Relaxed structures from a DFT study of these cases:
- a 2-atom Ni cluster on TiN(111), with a full layer of O in the places of the next N
- a single Ni adatom on TiN(111), with a full layer of O in the places of the next N
- a 3-atom Ni cluster on TiN(111), with a full layer of O in the places of the next N
- a 4-atom Ni cluster on TiN(111), with a full layer of O in the places of the next N
- a 5-atom Ni cluster on TiN(111), with a full layer of O in the places of the next N
- a 6-atom Ni cluster on TiN(111), with a full layer of O in the places of the next N

They can include metastable forms and reference structures, such as a clean host or a free molecule. Learned potentials proposed many of the starting structures, and made any amorphous part.

A slab (N36NiO24Ti48), relaxed in r2SCAN+rVV10 with the first 48 atoms held:
109
Lattice="10.3475 0 0 -5.1737 8.9612 0 0 0 27.7" pbc="T T F"
O 1.725 0 2
O 6.898 0 2
O -0.862 1.494 2
O 4.311 1.494 2
O 1.725 2.987 2
O 6.898 2.987 2
O -0.862 4.481 2
O 4.311 4.481 2
O -3.449 5.974 2
O 1.725 5.974 2
O -0.862 7.468 2
O 4.311 7.468 2
Ti 3.449 0 2.95
Ti 8.623 0 2.95
Ti 0.862 1.494 2.95
Ti 6.036 1.494 2.95
Ti -1.725 2.987 2.95
Ti 3.449 2.987 2.95
Ti 0.862 4.481 2.95
Ti 6.036 4.481 2.95
Ti -1.725 5.974 2.95
Ti 3.449 5.974 2.95
Ti -4.312 7.468 2.95
Ti 0.862 7.468 2.95
N 0 0 4.17
N 5.174 0 4.17
N 2.587 1.494 4.17
N 7.761 1.494 4.17
N 0 2.987 4.17
N 5.174 2.987 4.17
N -2.587 4.481 4.17
N 2.587 4.481 4.17
N 0 5.974 4.17
N 5.174 5.974 4.17
N -2.587 7.468 4.17
N 2.587 7.468 4.17
Ti 1.725 0 5.389
Ti 6.898 0 5.389
Ti -0.862 1.494 5.389
Ti 4.311 1.494 5.389
Ti 1.725 2.987 5.389
Ti 6.898 2.987 5.389
Ti -0.862 4.481 5.389
Ti 4.311 4.481 5.389
Ti -3.449 5.974 5.389
Ti 1.725 5.974 5.389
Ti -0.862 7.468 5.389
Ti 4.311 7.468 5.389
N 3.449 -0.001 6.607
N 0.863 1.494 6.607
N 6.036 1.493 6.607
N -1.725 2.988 6.607
N 3.448 2.988 6.608
N 0.863 4.481 6.608
N 6.035 4.48 6.607
N -1.723 5.974 6.608
N 3.448 5.974 6.608
N -4.312 7.468 6.607
N 0.863 7.467 6.608
N 3.448 8.96 6.608
Ti 0.001 0.003 7.81
Ti 5.17 0.005 7.802
Ti 2.588 1.492 7.81
Ti 7.762 1.496 7.81
Ti -0.004 2.981 7.802
Ti 5.174 2.984 7.81
Ti 2.585 4.484 7.824
Ti 7.758 4.481 7.81
Ti 0.004 5.974 7.824
Ti 5.18 5.974 7.802
Ti -2.59 7.466 7.81
Ti 2.584 7.464 7.824
N 1.724 0 9.052
N 6.898 0.001 9.059
N 4.309 1.498 9.058
N 9.483 1.49 9.058
N 1.724 2.986 9.059
N 6.899 2.987 9.052
N -0.863 4.48 9.059
N 4.312 4.481 9.059
N -3.444 5.974 9.058
N 1.725 5.975 9.052
N -0.863 7.468 9.059
N 4.312 7.468 9.059
Ti 8.627 0.008 10.315
Ti 0.865 1.5 10.292
Ti 6.039 1.489 10.291
Ti -1.72 2.993 10.292
Ti 3.454 2.982 10.317
Ti 0.854 4.467 10.269
Ti 6.03 4.484 10.29
Ti -1.732 5.976 10.317
Ti 3.466 5.975 10.272
Ti 0.854 7.483 10.272
Ti 6.031 7.468 10.291
Ti -1.719 8.958 10.29
O 0.005 0.002 11.224
O 5.171 0.006 11.232
O 2.585 1.488 11.224
O 7.759 1.499 11.224
O -0.004 2.981 11.232
O 5.179 2.986 11.224
O 7.757 4.477 11.224
O 5.181 5.975 11.232
O -2.591 7.472 11.224
O 2.627 4.411 11.33
O -0.081 5.974 11.331
O 2.628 7.538 11.33
Ni 1.724 5.975 11.994

A slab (N36NiO24Ti48), relaxed in RPBE with the first 48 atoms held:
109
Lattice="10.3475 0 0 -5.1737 8.9612 0 0 0 27.7" pbc="T T F"
O 1.725 0 2
O 6.898 0 2
O -0.862 1.494 2
O 4.311 1.494 2
O 1.725 2.987 2
O 6.898 2.987 2
O -0.862 4.481 2
O 4.311 4.481 2
O -3.449 5.974 2
O 1.725 5.974 2
O -0.862 7.468 2
O 4.311 7.468 2
Ti 3.449 0 2.95
Ti 8.623 0 2.95
Ti 0.862 1.494 2.95
Ti 6.036 1.494 2.95
Ti -1.725 2.987 2.95
Ti 3.449 2.987 2.95
Ti 0.862 4.481 2.95
Ti 6.036 4.481 2.95
Ti -1.725 5.974 2.95
Ti 3.449 5.974 2.95
Ti -4.312 7.468 2.95
Ti 0.862 7.468 2.95
N 0 0 4.17
N 5.174 0 4.17
N 2.587 1.494 4.17
N 7.761 1.494 4.17
N 0 2.987 4.17
N 5.174 2.987 4.17
N -2.587 4.481 4.17
N 2.587 4.481 4.17
N 0 5.974 4.17
N 5.174 5.974 4.17
N -2.587 7.468 4.17
N 2.587 7.468 4.17
Ti 1.725 0 5.389
Ti 6.898 0 5.389
Ti -0.862 1.494 5.389
Ti 4.311 1.494 5.389
Ti 1.725 2.987 5.389
Ti 6.898 2.987 5.389
Ti -0.862 4.481 5.389
Ti 4.311 4.481 5.389
Ti -3.449 5.974 5.389
Ti 1.725 5.974 5.389
Ti -0.862 7.468 5.389
Ti 4.311 7.468 5.389
N 3.449 0 6.639
N 0.863 1.494 6.639
N 6.036 1.493 6.639
N -1.724 2.987 6.639
N 3.448 2.989 6.64
N 0.863 4.482 6.64
N 6.036 4.481 6.639
N -1.722 5.974 6.64
N 3.448 5.974 6.64
N -4.312 7.468 6.639
N 0.863 7.467 6.64
N 3.448 8.96 6.64
Ti 0 0.003 7.865
Ti 5.171 0.005 7.857
Ti 2.589 1.492 7.865
Ti 7.763 1.495 7.865
Ti -0.003 2.982 7.857
Ti 5.174 2.984 7.865
Ti 2.584 4.486 7.881
Ti 7.758 4.482 7.865
Ti 0.005 5.974 7.881
Ti 5.179 5.974 7.857
Ti -2.59 7.466 7.865
Ti 2.584 7.463 7.881
N 1.724 0 9.126
N 6.898 0.001 9.133
N 4.309 1.498 9.132
N 9.483 1.489 9.132
N 1.724 2.987 9.133
N 6.898 2.987 9.126
N -0.863 4.48 9.133
N 4.312 4.481 9.133
N -3.444 5.974 9.132
N 1.725 5.974 9.132
N -0.863 7.469 9.133
N 4.312 7.468 9.133
Ti 8.625 0.004 10.411
Ti 0.864 1.5 10.385
Ti 6.037 1.488 10.385
Ti -1.72 2.992 10.385
Ti 3.451 2.984 10.412
Ti 0.856 4.47 10.359
Ti 6.03 4.484 10.384
Ti -1.728 5.975 10.412
Ti 3.462 5.974 10.36
Ti 0.856 7.479 10.36
Ti 6.03 7.466 10.385
Ti -1.719 8.957 10.384
O 0.007 0.002 11.35
O 5.17 0.008 11.357
O 2.585 1.486 11.35
O 7.759 1.501 11.35
O -0.004 2.98 11.357
O 5.181 2.985 11.35
O 7.755 4.475 11.35
O 5.182 5.974 11.357
O -2.592 7.473 11.35
O 2.632 4.402 11.467
O -0.091 5.974 11.467
O 2.632 7.547 11.466
Ni 1.725 5.974 12.176

A slab (N36Ni2O24Ti48, net moment 3.3 μB), relaxed in r2SCAN+rVV10 with the first 48 atoms held:
110
Lattice="10.3475 0 0 -5.1737 8.9612 0 0 0 27.7" pbc="T T F"
O 1.725 0 2
O 6.898 0 2
O -0.862 1.494 2
O 4.311 1.494 2
O 1.725 2.987 2
O 6.898 2.987 2
O -0.862 4.481 2
O 4.311 4.481 2
O -3.449 5.974 2
O 1.725 5.974 2
O -0.862 7.468 2
O 4.311 7.468 2
Ti 3.449 0 2.95
Ti 8.623 0 2.95
Ti 0.862 1.494 2.95
Ti 6.036 1.494 2.95
Ti -1.725 2.987 2.95
Ti 3.449 2.987 2.95
Ti 0.862 4.481 2.95
Ti 6.036 4.481 2.95
Ti -1.725 5.974 2.95
Ti 3.449 5.974 2.95
Ti -4.312 7.468 2.95
Ti 0.862 7.468 2.95
N 0 0 4.17
N 5.174 0 4.17
N 2.587 1.494 4.17
N 7.761 1.494 4.17
N 0 2.987 4.17
N 5.174 2.987 4.17
N -2.587 4.481 4.17
N 2.587 4.481 4.17
N 0 5.974 4.17
N 5.174 5.974 4.17
N -2.587 7.468 4.17
N 2.587 7.468 4.17
Ti 1.725 0 5.389
Ti 6.898 0 5.389
Ti -0.862 1.494 5.389
Ti 4.311 1.494 5.389
Ti 1.725 2.987 5.389
Ti 6.898 2.987 5.389
Ti -0.862 4.481 5.389
Ti 4.311 4.481 5.389
Ti -3.449 5.974 5.389
Ti 1.725 5.974 5.389
Ti -0.862 7.468 5.389
Ti 4.311 7.468 5.389
N 3.453 0.001 6.61
N 8.619 0.006 6.603
N 0.868 1.498 6.608
N 6.035 1.503 6.614
N -1.726 2.993 6.616
N 3.454 2.989 6.62
N 0.864 4.476 6.617
N 6.036 4.483 6.615
N -1.723 5.967 6.615
N 3.45 5.971 6.607
N -4.309 7.466 6.606
N 0.86 7.466 6.609
Ti -0.004 0.006 7.803
Ti 5.181 0.009 7.823
Ti 2.588 1.492 7.825
Ti 7.764 1.494 7.825
Ti -0.003 2.976 7.839
Ti 2.594 4.494 7.845
Ti 0.008 5.976 7.824
Ti 5.169 5.978 7.834
Ti -2.581 7.464 7.82
Ti 2.59 7.468 7.809
Ti 5.186 2.995 7.856
Ti 7.754 4.478 7.856
N 1.739 0.016 9.04
N 6.883 0.005 9.039
N -0.85 1.512 9.05
N 4.31 7.457 9.027
N 4.312 1.495 9.074
N 1.727 2.99 9.071
N 6.9 2.989 9.091
N -0.863 4.474 9.079
N 4.316 4.488 9.084
N -3.439 5.957 9.06
N 1.718 5.972 9.06
N -0.874 7.468 9.059
Ti 8.645 0.012 10.126
Ti -4.266 7.475 10.175
Ti 3.484 0.009 10.334
Ti 0.876 1.507 10.301
Ti 6.04 1.52 10.307
Ti 3.45 3 10.312
Ti 8.598 2.978 10.325
Ti 0.846 4.471 10.328
Ti 6.017 4.509 10.329
Ti -1.733 5.971 10.324
Ti 3.432 5.97 10.28
Ti 0.849 7.453 10.256
O 2.59 1.48 11.241
O 2.575 4.488 11.246
O -0.006 5.972 11.237
O -2.588 7.475 11.233
O 0.012 8.95 11.249
O 0.004 2.967 11.251
O 5.172 2.989 11.259
O 7.757 4.484 11.263
O 2.542 7.503 11.281
O -5.141 8.932 11.266
O 7.773 1.379 11.365
O 5.131 6.113 11.365
Ni 4.871 7.67 12.712
Ni 2.829 8.8 12.71

A slab (N36Ni2O24Ti48, net moment 1.2 μB), relaxed in r2SCAN+rVV10 with the first 48 atoms held:
110
Lattice="10.3475 0 0 -5.1737 8.9612 0 0 0 27.7" pbc="T T F"
O 1.725 0 2
O 6.898 0 2
O -0.862 1.494 2
O 4.311 1.494 2
O 1.725 2.987 2
O 6.898 2.987 2
O -0.862 4.481 2
O 4.311 4.481 2
O -3.449 5.974 2
O 1.725 5.974 2
O -0.862 7.468 2
O 4.311 7.468 2
Ti 3.449 0 2.95
Ti 8.623 0 2.95
Ti 0.862 1.494 2.95
Ti 6.036 1.494 2.95
Ti -1.725 2.987 2.95
Ti 3.449 2.987 2.95
Ti 0.862 4.481 2.95
Ti 6.036 4.481 2.95
Ti -1.725 5.974 2.95
Ti 3.449 5.974 2.95
Ti -4.312 7.468 2.95
Ti 0.862 7.468 2.95
N 0 0 4.17
N 5.174 0 4.17
N 2.587 1.494 4.17
N 7.761 1.494 4.17
N 0 2.987 4.17
N 5.174 2.987 4.17
N -2.587 4.481 4.17
N 2.587 4.481 4.17
N 0 5.974 4.17
N 5.174 5.974 4.17
N -2.587 7.468 4.17
N 2.587 7.468 4.17
Ti 1.725 0 5.389
Ti 6.898 0 5.389
Ti -0.862 1.494 5.389
Ti 4.311 1.494 5.389
Ti 1.725 2.987 5.389
Ti 6.898 2.987 5.389
Ti -0.862 4.481 5.389
Ti 4.311 4.481 5.389
Ti -3.449 5.974 5.389
Ti 1.725 5.974 5.389
Ti -0.862 7.468 5.389
Ti 4.311 7.468 5.389
N 8.626 0.002 6.609
N 0.862 1.495 6.612
N 6.028 1.488 6.61
N 3.446 2.985 6.61
N 8.62 2.983 6.605
N 0.868 4.481 6.605
N 6.032 4.481 6.605
N -1.726 5.977 6.608
N 3.459 5.978 6.61
N -4.307 7.472 6.612
N 0.865 7.471 6.606
N -1.73 8.959 6.612
Ti 2.587 1.49 7.827
Ti 7.752 1.493 7.818
Ti -0.004 2.995 7.801
Ti 5.173 2.994 7.807
Ti 2.592 4.489 7.819
Ti 7.753 4.476 7.795
Ti 0.008 5.978 7.797
Ti 5.192 5.981 7.83
Ti -2.585 7.467 7.844
Ti 2.584 7.471 7.811
Ti -0.015 8.949 7.831
Ti -5.171 8.959 7.827
N -0.849 4.457 9.039
N -3.449 5.975 9.05
N 1.718 0.013 9.076
N 6.898 0.003 9.056
N 4.303 1.487 9.072
N 9.475 1.505 9.056
N 1.72 3.001 9.056
N 6.895 2.976 9.055
N 4.31 4.482 9.056
N 1.736 5.97 9.057
N -0.864 7.469 9.051
N 4.321 7.472 9.071
Ti -1.683 5.901 10.137
Ti 6.033 4.462 10.231
Ti 0.879 7.46 10.231
Ti 3.39 0.014 10.322
Ti 0.85 1.514 10.289
Ti 6.002 1.465 10.306
Ti 3.465 2.993 10.318
Ti 8.606 2.969 10.324
Ti 0.887 4.488 10.325
Ti 3.487 5.989 10.306
Ti -4.302 7.526 10.314
Ti 3.434 8.952 10.319
O 10.291 0.056 11.227
O 7.745 1.488 11.229
O 2.567 1.57 11.228
O -0.015 3.014 11.226
O 5.171 2.983 11.23
O 2.601 4.49 11.23
O 2.593 7.469 11.231
O 7.744 4.406 11.324
O 0.072 5.95 11.327
O 5.196 5.965 11.31
O -0.003 8.94 11.308
O -2.862 7.946 11.766
Ni -3.155 6.105 12.035
Ni -1.13 7.267 12.038

A slab (N36Ni2O24Ti48, net moment 3 μB), relaxed in r2SCAN+rVV10 with the first 48 atoms held:
110
Lattice="10.3475 0 0 -5.1737 8.9612 0 0 0 27.7" pbc="T T F"
O 1.725 0 2
O 6.898 0 2
O -0.862 1.494 2
O 4.311 1.494 2
O 1.725 2.987 2
O 6.898 2.987 2
O -0.862 4.481 2
O 4.311 4.481 2
O -3.449 5.974 2
O 1.725 5.974 2
O -0.862 7.468 2
O 4.311 7.468 2
Ti 3.449 0 2.95
Ti 8.623 0 2.95
Ti 0.862 1.494 2.95
Ti 6.036 1.494 2.95
Ti -1.725 2.987 2.95
Ti 3.449 2.987 2.95
Ti 0.862 4.481 2.95
Ti 6.036 4.481 2.95
Ti -1.725 5.974 2.95
Ti 3.449 5.974 2.95
Ti -4.312 7.468 2.95
Ti 0.862 7.468 2.95
N 0 0 4.17
N 5.174 0 4.17
N 2.587 1.494 4.17
N 7.761 1.494 4.17
N 0 2.987 4.17
N 5.174 2.987 4.17
N -2.587 4.481 4.17
N 2.587 4.481 4.17
N 0 5.974 4.17
N 5.174 5.974 4.17
N -2.587 7.468 4.17
N 2.587 7.468 4.17
Ti 1.725 0 5.389
Ti 6.898 0 5.389
Ti -0.862 1.494 5.389
Ti 4.311 1.494 5.389
Ti 1.725 2.987 5.389
Ti 6.898 2.987 5.389
Ti -0.862 4.481 5.389
Ti 4.311 4.481 5.389
Ti -3.449 5.974 5.389
Ti 1.725 5.974 5.389
Ti -0.862 7.468 5.389
Ti 4.311 7.468 5.389
N 3.448 -0.001 6.606
N 0.865 1.493 6.609
N 6.034 1.495 6.601
N -1.725 2.987 6.605
N 3.447 2.99 6.609
N 0.86 4.478 6.609
N 6.034 4.483 6.609
N -1.726 5.971 6.609
N 3.449 5.973 6.606
N -4.308 7.467 6.609
N 0.861 7.464 6.602
N 3.452 8.96 6.601
Ti 2.593 1.49 7.823
Ti 7.76 1.491 7.801
Ti -0.006 2.98 7.82
Ti 5.176 2.981 7.816
Ti 2.583 4.486 7.822
Ti 7.757 4.471 7.822
Ti 0.001 5.977 7.82
Ti 5.168 5.977 7.82
Ti -2.579 7.468 7.824
Ti 2.587 7.467 7.805
Ti -0.001 8.96 7.804
Ti 5.168 8.96 7.816
N 6.899 0.001 9.028
N 1.73 0.001 9.067
N -0.859 1.503 9.054
N 4.301 1.494 9.054
N 1.724 2.987 9.066
N 6.905 2.997 9.053
N -0.865 4.475 9.067
N 4.31 4.486 9.067
N -3.45 5.974 9.066
N 1.732 5.964 9.054
N -0.873 7.469 9.055
N 4.316 7.458 9.054
Ti 8.652 0.002 10.218
Ti 6.022 1.525 10.208
Ti 0.847 7.44 10.209
Ti 3.47 0.001 10.303
Ti 0.877 1.492 10.31
Ti 3.451 3.003 10.309
Ti 8.614 2.973 10.305
Ti 0.855 4.476 10.308
Ti 6.026 4.495 10.312
Ti -1.724 5.967 10.309
Ti 3.434 6.001 10.306
Ti -4.3 7.477 10.305
O -0.002 0.002 11.229
O 2.598 1.497 11.237
O -0.005 2.976 11.236
O 5.175 2.989 11.226
O 2.582 4.488 11.236
O 7.753 4.473 11.235
O -0.001 5.973 11.228
O 5.17 5.984 11.236
O -2.577 7.467 11.237
O 5.248 0.003 11.291
O 7.726 1.43 11.291
O 2.555 7.531 11.292
Ni 6.842 0.018 12.586
Ni 6.111 0.121 14.654

A slab (N36Ni2O24Ti48, net moment 3 μB), relaxed in r2SCAN+rVV10 with the first 48 atoms held:
110
Lattice="10.3475 0 0 -5.1737 8.9612 0 0 0 27.7" pbc="T T F"
O 1.725 0 2
O 6.898 0 2
O -0.862 1.494 2
O 4.311 1.494 2
O 1.725 2.987 2
O 6.898 2.987 2
O -0.862 4.481 2
O 4.311 4.481 2
O -3.449 5.974 2
O 1.725 5.974 2
O -0.862 7.468 2
O 4.311 7.468 2
Ti 3.449 0 2.95
Ti 8.623 0 2.95
Ti 0.862 1.494 2.95
Ti 6.036 1.494 2.95
Ti -1.725 2.987 2.95
Ti 3.449 2.987 2.95
Ti 0.862 4.481 2.95
Ti 6.036 4.481 2.95
Ti -1.725 5.974 2.95
Ti 3.449 5.974 2.95
Ti -4.312 7.468 2.95
Ti 0.862 7.468 2.95
N 0 0 4.17
N 5.174 0 4.17
N 2.587 1.494 4.17
N 7.761 1.494 4.17
N 0 2.987 4.17
N 5.174 2.987 4.17
N -2.587 4.481 4.17
N 2.587 4.481 4.17
N 0 5.974 4.17
N 5.174 5.974 4.17
N -2.587 7.468 4.17
N 2.587 7.468 4.17
Ti 1.725 0 5.389
Ti 6.898 0 5.389
Ti -0.862 1.494 5.389
Ti 4.311 1.494 5.389
Ti 1.725 2.987 5.389
Ti 6.898 2.987 5.389
Ti -0.862 4.481 5.389
Ti 4.311 4.481 5.389
Ti -3.449 5.974 5.389
Ti 1.725 5.974 5.389
Ti -0.862 7.468 5.389
Ti 4.311 7.468 5.389
N 3.453 0 6.611
N 8.621 0.002 6.604
N 0.863 1.494 6.608
N 6.034 1.497 6.612
N -1.726 2.99 6.612
N 3.447 2.984 6.612
N 0.861 4.477 6.612
N 6.037 4.479 6.608
N -1.721 5.974 6.611
N 3.447 5.972 6.604
N -4.309 7.467 6.603
N 0.861 7.468 6.607
Ti 2.581 1.487 7.826
Ti 7.763 1.488 7.822
Ti -0.002 2.978 7.826
Ti 5.171 2.995 7.827
Ti 2.589 4.485 7.823
Ti 7.755 4.486 7.827
Ti 0.007 5.975 7.825
Ti 5.173 5.974 7.807
Ti -2.592 7.467 7.819
Ti 2.586 7.467 7.809
Ti 0.007 8.959 7.825
Ti 5.172 8.96 7.805
N 4.311 7.468 9.029
N 1.73 0.011 9.055
N -0.856 1.502 9.056
N 4.312 1.494 9.068
N 1.722 2.982 9.07
N 6.896 2.993 9.07
N -0.862 4.48 9.068
N 4.318 4.473 9.057
N -3.444 5.964 9.055
N 1.713 5.976 9.056
N -0.857 7.468 9.068
N 1.713 8.96 9.056
Ti 8.608 0.026 10.216
Ti 3.434 5.949 10.216
Ti -4.277 7.469 10.208
Ti 0.853 1.478 10.309
Ti 6.037 1.508 10.31
Ti 3.44 2.982 10.312
Ti 8.612 2.997 10.313
Ti 0.862 4.47 10.311
Ti 6.026 4.5 10.308
Ti -1.71 5.982 10.312
Ti 0.893 7.468 10.309
Ti -1.708 8.957 10.314
O 5.183 0.001 11.238
O 2.583 1.482 11.239
O 7.762 1.493 11.231
O -0.006 2.978 11.239
O 5.168 2.996 11.239
O -2.59 4.492 11.239
O 2.587 4.481 11.231
O 0.009 5.974 11.238
O -2.586 7.469 11.228
O 5.136 6.042 11.294
O 2.656 7.469 11.295
O 5.136 8.895 11.293
Ni 4.377 7.47 12.592
Ni 5.138 7.476 14.651

A slab (N36Ni2O24Ti48, net moment 1.3 μB), relaxed in r2SCAN+rVV10 with the first 48 atoms held:
110
Lattice="10.3475 0 0 -5.1737 8.9612 0 0 0 27.7" pbc="T T F"
O 1.725 0 2
O 6.898 0 2
O -0.862 1.494 2
O 4.311 1.494 2
O 1.725 2.987 2
O 6.898 2.987 2
O -0.862 4.481 2
O 4.311 4.481 2
O -3.449 5.974 2
O 1.725 5.974 2
O -0.862 7.468 2
O 4.311 7.468 2
Ti 3.449 0 2.95
Ti 8.623 0 2.95
Ti 0.862 1.494 2.95
Ti 6.036 1.494 2.95
Ti -1.725 2.987 2.95
Ti 3.449 2.987 2.95
Ti 0.862 4.481 2.95
Ti 6.036 4.481 2.95
Ti -1.725 5.974 2.95
Ti 3.449 5.974 2.95
Ti -4.312 7.468 2.95
Ti 0.862 7.468 2.95
N 0 0 4.17
N 5.174 0 4.17
N 2.587 1.494 4.17
N 7.761 1.494 4.17
N 0 2.987 4.17
N 5.174 2.987 4.17
N -2.587 4.481 4.17
N 2.587 4.481 4.17
N 0 5.974 4.17
N 5.174 5.974 4.17
N -2.587 7.468 4.17
N 2.587 7.468 4.17
Ti 1.725 0 5.389
Ti 6.898 0 5.389
Ti -0.862 1.494 5.389
Ti 4.311 1.494 5.389
Ti 1.725 2.987 5.389
Ti 6.898 2.987 5.389
Ti -0.862 4.481 5.389
Ti 4.311 4.481 5.389
Ti -3.449 5.974 5.389
Ti 1.725 5.974 5.389
Ti -0.862 7.468 5.389
Ti 4.311 7.468 5.389
N 3.45 0.006 6.612
N 0.865 1.493 6.609
N 6.037 1.493 6.612
N -1.727 2.992 6.605
N 3.45 2.981 6.611
N 0.864 4.484 6.605
N 6.035 4.477 6.608
N -1.726 5.984 6.61
N 3.448 5.964 6.61
N -4.31 7.464 6.605
N 0.862 7.471 6.609
N 3.447 8.956 6.604
Ti 5.169 -0.001 7.825
Ti 2.585 1.492 7.842
Ti 7.769 1.492 7.801
Ti -0.003 2.996 7.797
Ti 5.169 2.986 7.825
Ti -2.585 4.488 7.817
Ti 2.582 4.459 7.828
Ti 0.005 5.972 7.809
Ti 5.178 5.974 7.81
Ti -2.592 7.487 7.831
Ti 2.589 7.458 7.817
Ti 5.171 8.95 7.799
N 9.457 1.494 9.04
N 1.726 0.001 9.051
N 4.326 1.494 9.075
N 1.725 2.987 9.05
N 6.913 2.99 9.056
N -0.871 4.489 9.056
N 4.311 4.47 9.07
N -3.447 5.974 9.056
N 1.726 5.975 9.055
N -0.863 7.479 9.071
N 4.303 7.46 9.056
N 1.739 8.958 9.056
Ti 0.78 1.494 10.137
Ti 0.852 4.497 10.235
Ti 6.025 7.456 10.233
Ti 3.493 0.042 10.319
Ti 6.062 1.497 10.285
Ti -1.727 3.011 10.324
Ti 3.494 2.95 10.319
Ti 6.039 4.5 10.321
Ti 3.446 5.941 10.297
Ti -1.728 6.015 10.298
Ti 0.863 7.456 10.321
Ti 3.445 8.941 10.322
O 7.79 1.494 11.226
O 5.248 3.009 11.227
O -2.586 4.497 11.23
O 0.001 5.98 11.23
O 5.173 5.968 11.23
O 2.587 7.452 11.229
O 0.075 8.941 11.227
O -0.056 3.039 11.326
O 2.568 4.465 11.306
O -2.604 7.482 11.308
O 5.117 8.91 11.326
O 3.138 1.492 11.76
Ni 1.688 0.323 12.038
Ni 1.687 2.66 12.039

A slab (N36Ni2O24Ti48, net moment 3.3 μB), relaxed in r2SCAN+rVV10 with the first 48 atoms held:
110
Lattice="10.3475 0 0 -5.1737 8.9612 0 0 0 27.7" pbc="T T F"
O 1.725 0 2
O 6.898 0 2
O -0.862 1.494 2
O 4.311 1.494 2
O 1.725 2.987 2
O 6.898 2.987 2
O -0.862 4.481 2
O 4.311 4.481 2
O -3.449 5.974 2
O 1.725 5.974 2
O -0.862 7.468 2
O 4.311 7.468 2
Ti 3.449 0 2.95
Ti 8.623 0 2.95
Ti 0.862 1.494 2.95
Ti 6.036 1.494 2.95
Ti -1.725 2.987 2.95
Ti 3.449 2.987 2.95
Ti 0.862 4.481 2.95
Ti 6.036 4.481 2.95
Ti -1.725 5.974 2.95
Ti 3.449 5.974 2.95
Ti -4.312 7.468 2.95
Ti 0.862 7.468 2.95
N 0 0 4.17
N 5.174 0 4.17
N 2.587 1.494 4.17
N 7.761 1.494 4.17
N 0 2.987 4.17
N 5.174 2.987 4.17
N -2.587 4.481 4.17
N 2.587 4.481 4.17
N 0 5.974 4.17
N 5.174 5.974 4.17
N -2.587 7.468 4.17
N 2.587 7.468 4.17
Ti 1.725 0 5.389
Ti 6.898 0 5.389
Ti -0.862 1.494 5.389
Ti 4.311 1.494 5.389
Ti 1.725 2.987 5.389
Ti 6.898 2.987 5.389
Ti -0.862 4.481 5.389
Ti 4.311 4.481 5.389
Ti -3.449 5.974 5.389
Ti 1.725 5.974 5.389
Ti -0.862 7.468 5.389
Ti 4.311 7.468 5.389
N 8.62 0.004 6.612
N 0.861 1.495 6.614
N 6.035 1.491 6.608
N -1.722 2.986 6.609
N 3.448 2.985 6.608
N 0.867 4.48 6.612
N 6.036 4.48 6.599
N -1.722 5.973 6.607
N 3.447 5.976 6.608
N 0.864 7.467 6.614
N 6.034 7.469 6.607
N -1.726 8.959 6.608
Ti 5.17 0.001 7.825
Ti 2.59 1.49 7.824
Ti 7.754 1.501 7.833
Ti -0.005 2.993 7.834
Ti 5.179 2.994 7.814
Ti 2.596 4.48 7.833
Ti 7.754 4.477 7.81
Ti -0.008 5.969 7.823
Ti 5.173 5.967 7.81
Ti -2.588 7.464 7.814
Ti 2.595 7.466 7.834
Ti 5.173 8.952 7.822
N 6.909 2.975 9.047
N 4.295 4.484 9.047
N -3.444 5.984 9.033
N 1.732 0.009 9.061
N 4.308 1.488 9.058
N 9.483 1.495 9.072
N 1.713 2.989 9.065
N -0.862 4.479 9.065
N 1.727 5.973 9.072
N -0.859 7.478 9.061
N 4.31 7.467 9.065
N 1.732 8.953 9.065
Ti 6.026 4.463 10.14
Ti -4.321 7.495 10.25
Ti 8.616 0.028 10.328
Ti 0.859 1.507 10.312
Ti 6.033 1.47 10.258
Ti -1.728 3.004 10.301
Ti 3.43 2.973 10.256
Ti 0.889 4.49 10.328
Ti -1.696 5.98 10.252
Ti 3.464 5.981 10.304
Ti 0.875 7.473 10.306
Ti -1.739 8.935 10.331
O 0 0.003 11.236
O 2.587 1.482 11.241
O 7.749 1.51 11.25
O -0.001 2.998 11.242
O 2.607 4.478 11.249
O 0.002 5.974 11.237
O 2.599 7.472 11.243
O -0.01 8.957 11.242
O 5.16 2.963 11.307
O 7.723 4.541 11.315
O 5.244 5.973 11.315
O -2.603 7.44 11.264
Ni 6.531 5.339 12.682
Ni 5.423 3.421 13.119
